Relaxed structures: Pm-3m KMgF3(100) on Pm-3m ScF3(110)

3 cells of KMgF3(100) on 2 of ScF3(110), with [010] along [001]; the film is strained by +2.1% and −3.8% in the plane and +0.8% along its normal. The learned potential PET-MAD placed the film on the substrate, for up to three pairs of terminations. DFT then relaxed up to 6 Å on each side of the interface, with the rest of the substrate held and the rest of the film rigid, and the same atoms of each slab alone.

The interface (87 F, 15 K, 15 Mg and 14 Sc atoms), relaxed in r2SCAN+rVV10:
131
Lattice="4.0316 0 0 0 11.403 0 0 0 53.76" pbc="T T F"
F 0 0.717 6.821
F 0 6.419 6.821
Sc 0.005 0.013 8.509
F 2.02 5.467 8.539
Sc 0.005 5.714 8.509
F 2.02 11.169 8.539
F 4.031 4.084 9.74
F 4.031 9.786 9.74
F 0.001 1.382 9.914
F 0.001 7.084 9.914
Sc 0.003 2.854 11.3
F 2.018 2.85 11.326
Sc 0.003 8.555 11.3
F 2.018 8.552 11.326
F 0 1.425 12.717
F 0 4.276 12.717
F 0 7.127 12.717
F 0 9.978 12.717
Sc 0 0 14.142
F 2.016 0 14.142
Sc 0 5.702 14.142
F 2.016 5.702 14.142
F 0 1.425 15.568
F 0 4.276 15.568
F 0 7.127 15.568
F 0 9.978 15.568
Sc 0 2.851 16.993
F 2.016 2.851 16.993
Sc 0 8.552 16.993
F 2.016 8.552 16.993
F 0 1.425 18.418
F 0 4.276 18.418
F 0 7.127 18.418
F 0 9.978 18.418
Sc 0 0 19.844
F 2.016 0 19.844
Sc 0 5.702 19.844
F 2.016 5.702 19.844
F 0 1.425 21.269
F 0 4.276 21.269
F 0 7.127 21.269
F 0 9.978 21.269
F 2.017 2.827 22.669
Sc 0.002 2.918 22.692
Sc 0.002 8.487 22.688
F 2.017 8.562 22.669
F 0.004 4.328 24.1
F 0.004 7.119 24.134
F 0.003 9.847 24.17
F 0.003 1.645 24.25
F 2.019 0.046 25.193
Sc 0.004 0.01 25.302
F 2.021 5.692 25.533
Sc 0.005 5.701 25.658
F 0.007 4.332 27.096
F 0.007 7.076 27.079
F 0.006 11.221 27.151
Mg 0.009 3.686 28.919
Mg 0.009 7.582 28.939
F 0.009 1.844 29.037
F 2.024 3.983 29.063
F 2.025 7.262 29.07
Mg 0.009 11.326 29.096
F 0.009 9.411 29.167
F 2.025 11.333 29.166
K 2.025 1.841 30.947
F 0.009 3.888 30.925
F 0.009 7.333 30.937
K 2.025 9.425 30.968
K 2.025 5.622 31.121
F 0.009 11.363 31.063
F 0.009 1.843 32.973
Mg 0.009 3.729 32.982
F 2.025 3.724 32.98
F 0.009 5.624 33.048
Mg 0.009 7.521 32.98
F 2.025 7.528 32.985
F 0.009 9.413 32.953
Mg 0.009 11.331 33.003
F 2.025 11.328 33.034
K 2.025 1.826 34.989
F 0.01 3.726 34.989
K 2.025 5.627 34.989
F 0.01 7.527 34.989
K 2.025 9.428 34.989
F 0.01 11.328 34.989
F 0.01 1.826 36.979
Mg 0.01 3.726 36.979
F 2.025 3.726 36.979
F 0.01 5.627 36.979
Mg 0.01 7.527 36.979
F 2.025 7.527 36.979
F 0.01 9.428 36.979
Mg 0.01 11.328 36.979
F 2.025 11.328 36.979
K 2.025 1.826 38.969
F 0.01 3.726 38.969
K 2.025 5.627 38.969
F 0.01 7.527 38.969
K 2.025 9.428 38.969
F 0.01 11.328 38.969
F 0.01 1.826 40.959
Mg 0.01 3.726 40.959
F 2.025 3.726 40.959
F 0.01 5.627 40.959
Mg 0.01 7.527 40.959
F 2.025 7.527 40.959
F 0.01 9.428 40.959
Mg 0.01 11.328 40.959
F 2.025 11.328 40.959
K 2.022 1.821 42.947
K 2.022 5.622 42.947
K 2.022 9.423 42.947
F 0.008 3.725 42.956
F 0.008 7.527 42.956
F 0.008 11.328 42.956
F 0.006 1.826 44.944
F 2.023 3.727 44.947
F 0.006 5.627 44.944
F 2.023 7.528 44.947
F 0.006 9.428 44.944
F 2.023 11.329 44.947
Mg 0.007 3.726 44.959
Mg 0.007 7.527 44.959
Mg 0.007 11.328 44.959
K 2.026 1.826 46.888
F 0.008 3.727 46.948
K 2.026 5.627 46.888
F 0.008 7.528 46.948
K 2.026 9.428 46.888
F 0.008 11.329 46.948

The strained slab of Pm-3m KMgF3(100) alone (45 F, 15 K and 15 Mg atoms), relaxed in r2SCAN+rVV10:
75
Lattice="4.0316 0 0 0 11.403 0 0 0 32" pbc="T T F"
F 0.013 1.816 6.942
F 0.013 5.617 6.942
F 0.013 9.418 6.942
Mg 0.013 3.716 7.136
F 2.028 3.717 7.106
Mg 0.013 7.517 7.136
F 2.028 7.518 7.106
Mg 0.013 11.318 7.136
F 2.028 11.319 7.106
K 2.029 1.816 9.049
K 2.029 5.617 9.049
K 2.029 9.418 9.049
F 0.013 3.716 9.092
F 0.013 7.517 9.092
F 0.013 11.318 9.092
F 0.013 1.816 11.072
Mg 0.013 3.716 11.081
F 2.029 3.716 11.074
F 0.013 5.617 11.072
Mg 0.013 7.517 11.081
F 2.029 7.517 11.074
F 0.013 9.418 11.072
Mg 0.013 11.318 11.081
F 2.029 11.318 11.074
K 2.029 1.816 13.072
F 0.013 3.716 13.072
K 2.029 5.617 13.072
F 0.013 7.517 13.072
K 2.029 9.418 13.072
F 0.013 11.318 13.072
F 0.013 1.816 15.063
Mg 0.013 3.716 15.063
F 2.029 3.716 15.063
F 0.013 5.617 15.063
Mg 0.013 7.517 15.063
F 2.029 7.517 15.063
F 0.013 9.418 15.063
Mg 0.013 11.318 15.063
F 2.029 11.318 15.063
K 2.029 1.816 17.053
F 0.013 3.716 17.053
K 2.029 5.617 17.053
F 0.013 7.517 17.053
K 2.029 9.418 17.053
F 0.013 11.318 17.053
F 0.013 1.816 19.043
Mg 0.013 3.716 19.043
F 2.029 3.716 19.043
F 0.013 5.617 19.043
Mg 0.013 7.517 19.043
F 2.029 7.517 19.043
F 0.013 9.418 19.043
Mg 0.013 11.318 19.043
F 2.029 11.318 19.043
K 2.025 1.812 21.031
F 0.011 3.716 21.04
K 2.025 5.612 21.031
F 0.011 7.517 21.04
K 2.025 9.414 21.031
F 0.011 11.318 21.04
F 0.01 1.816 23.028
Mg 0.011 3.716 23.043
F 2.027 3.717 23.03
F 0.01 5.617 23.028
Mg 0.011 7.517 23.043
F 2.027 7.518 23.03
F 0.01 9.418 23.028
Mg 0.011 11.318 23.043
F 2.027 11.319 23.03
K 2.03 1.816 24.972
F 0.012 3.717 25.032
K 2.03 5.617 24.972
F 0.012 7.518 25.032
K 2.03 9.418 24.972
F 0.012 11.319 25.032

The interface (87 F, 15 K, 15 Mg and 14 Sc atoms), relaxed in r2SCAN+rVV10:
131
Lattice="4.0316 0 0 0 11.403 0 0 0 53.76" pbc="T T F"
F 0 0.717 7.282
F 0 6.419 7.282
Sc 0.005 0.013 8.97
F 2.02 5.467 8.999
Sc 0.005 5.714 8.97
F 2.02 11.169 8.999
F 4.031 4.084 10.201
F 4.031 9.786 10.201
F 0.001 1.382 10.375
F 0.001 7.084 10.375
Sc 0.003 2.854 11.761
F 2.018 2.85 11.787
Sc 0.003 8.555 11.761
F 2.018 8.552 11.787
F 0 1.425 13.178
F 0 4.276 13.178
F 0 7.127 13.178
F 0 9.978 13.178
Sc 0 0 14.603
F 2.016 0 14.603
Sc 0 5.702 14.603
F 2.016 5.702 14.603
F 0 1.425 16.028
F 0 4.276 16.028
F 0 7.127 16.028
F 0 9.978 16.028
Sc 0 2.851 17.454
F 2.016 2.851 17.454
Sc 0 8.552 17.454
F 2.016 8.552 17.454
F 0 1.425 18.879
F 0 4.276 18.879
F 0 7.127 18.879
F 0 9.978 18.879
Sc 0 0 20.304
F 2.016 0 20.304
Sc 0 5.702 20.304
F 2.016 5.702 20.304
F 0 1.425 21.73
F 0 4.276 21.73
F 0 7.127 21.73
F 0 9.978 21.73
Sc 4.03 2.828 23.103
F 2.014 2.837 23.181
Sc 4.026 8.559 23.233
F 2.01 8.622 23.275
F 4.028 1.127 24.223
F 4.021 6.846 24.322
F 4.03 4.127 24.598
F 4.022 9.921 24.854
Sc 4.019 0.322 26.003
Sc 4.022 5.589 25.958
F 2.003 0.086 26.235
F 2.007 5.306 26.174
F 4.015 2.212 26.49
F 4.029 7.272 26.775
K 2.001 2.878 28.002
F 4.02 4.857 28.003
F 4.018 0.326 28.144
K 2.007 6.925 28.422
K 2.001 10.194 28.569
F 4.016 8.741 28.669
F 4.017 2.783 29.96
F 2.002 4.682 30.146
F 2.001 0.928 30.197
Mg 4.017 0.887 30.241
Mg 4.018 4.694 30.157
F 4.018 6.584 30.349
Mg 4.017 8.515 30.524
F 2.001 8.491 30.584
F 4.017 10.442 30.639
F 4.017 4.622 32.25
F 4.017 1.045 32.299
K 2.002 2.814 32.278
K 2.001 6.538 32.345
F 4.017 8.438 32.434
K 2.001 10.445 32.397
F 2.001 0.9 34.343
Mg 4.017 0.9 34.343
F 4.017 2.8 34.343
F 2.001 4.701 34.343
Mg 4.017 4.701 34.343
F 4.017 6.602 34.343
F 2.001 8.502 34.343
Mg 4.017 8.502 34.343
F 4.017 10.402 34.343
F 4.017 0.9 36.333
K 2.001 2.8 36.333
F 4.017 4.701 36.333
K 2.001 6.602 36.333
F 4.017 8.502 36.333
K 2.001 10.402 36.333
F 2.001 0.9 38.323
Mg 4.017 0.9 38.323
F 4.017 2.8 38.323
F 2.001 4.701 38.323
Mg 4.017 4.701 38.323
F 4.017 6.602 38.323
F 2.001 8.502 38.323
Mg 4.017 8.502 38.323
F 4.017 10.402 38.323
F 4.017 0.9 40.313
K 2.001 2.8 40.313
F 4.017 4.701 40.313
K 2.001 6.602 40.313
F 4.017 8.502 40.313
K 2.001 10.402 40.313
F 2.001 0.9 42.309
Mg 4.017 0.901 42.303
F 4.015 2.802 42.312
F 2.001 4.701 42.309
Mg 4.017 4.702 42.303
F 4.015 6.603 42.312
F 2.001 8.502 42.309
Mg 4.017 8.503 42.303
F 4.015 10.404 42.312
F 4.016 0.9 44.297
K 1.998 2.799 44.339
F 4.016 4.701 44.297
K 1.998 6.6 44.339
F 4.016 8.502 44.297
K 1.998 10.401 44.339
Mg 4.016 0.901 46.243
Mg 4.016 4.702 46.243
Mg 4.016 8.504 46.243
F 2 0.899 46.271
F 2 4.7 46.271
F 2 8.502 46.271
F 4.011 2.802 46.462
F 4.011 6.603 46.462
F 4.011 10.404 46.462

The strained slab of Pm-3m KMgF3(100) alone (45 F, 15 K and 15 Mg atoms), relaxed in r2SCAN+rVV10:
75
Lattice="4.0316 0 0 0 11.403 0 0 0 32" pbc="T T F"
F 4.012 0.894 6.946
F 4.012 4.697 6.946
F 4.013 8.498 6.946
K 1.998 2.796 7.011
K 1.998 6.598 7.011
K 1.999 10.399 7.009
F 1.997 0.895 8.947
Mg 4.013 0.895 8.929
F 1.997 4.696 8.946
Mg 4.013 4.696 8.928
F 1.997 8.497 8.947
Mg 4.013 8.497 8.929
F 4.012 2.796 8.954
F 4.011 6.597 8.956
F 4.012 10.398 8.956
F 4.013 0.896 10.938
K 2 2.795 10.947
F 4.013 4.696 10.937
K 1.999 6.596 10.947
F 4.013 8.497 10.938
K 1.999 10.397 10.947
F 1.998 0.895 12.935
Mg 4.014 0.895 12.935
F 4.014 2.796 12.935
F 1.998 4.696 12.935
Mg 4.014 4.696 12.935
F 4.014 6.596 12.935
F 1.998 8.497 12.935
Mg 4.014 8.497 12.935
F 4.014 10.398 12.935
F 4.014 0.895 14.925
K 1.998 2.796 14.925
F 4.014 4.696 14.925
K 1.998 6.596 14.925
F 4.014 8.497 14.925
K 1.998 10.398 14.925
F 1.998 0.895 16.916
Mg 4.014 0.895 16.916
F 4.014 2.796 16.916
F 1.998 4.696 16.916
Mg 4.014 4.696 16.916
F 4.014 6.596 16.916
F 1.998 8.497 16.916
Mg 4.014 8.497 16.916
F 4.014 10.398 16.916
F 4.014 0.895 18.906
K 1.998 2.796 18.906
F 4.014 4.696 18.906
K 1.998 6.596 18.906
F 4.014 8.497 18.906
K 1.998 10.398 18.906
F 1.998 0.895 20.902
Mg 4.014 0.896 20.896
F 4.012 2.797 20.905
F 1.998 4.696 20.902
Mg 4.014 4.697 20.896
F 4.012 6.598 20.905
F 1.998 8.497 20.902
Mg 4.014 8.498 20.896
F 4.012 10.399 20.905
F 4.013 0.895 22.89
K 1.996 2.794 22.932
F 4.013 4.696 22.89
K 1.996 6.595 22.932
F 4.013 8.497 22.89
K 1.996 10.396 22.932
Mg 4.013 0.896 24.836
Mg 4.013 4.697 24.836
Mg 4.013 8.498 24.836
F 1.997 0.894 24.864
F 1.997 4.696 24.864
F 1.997 8.496 24.864
F 4.008 2.797 25.054
F 4.008 6.598 25.054
F 4.008 10.399 25.054
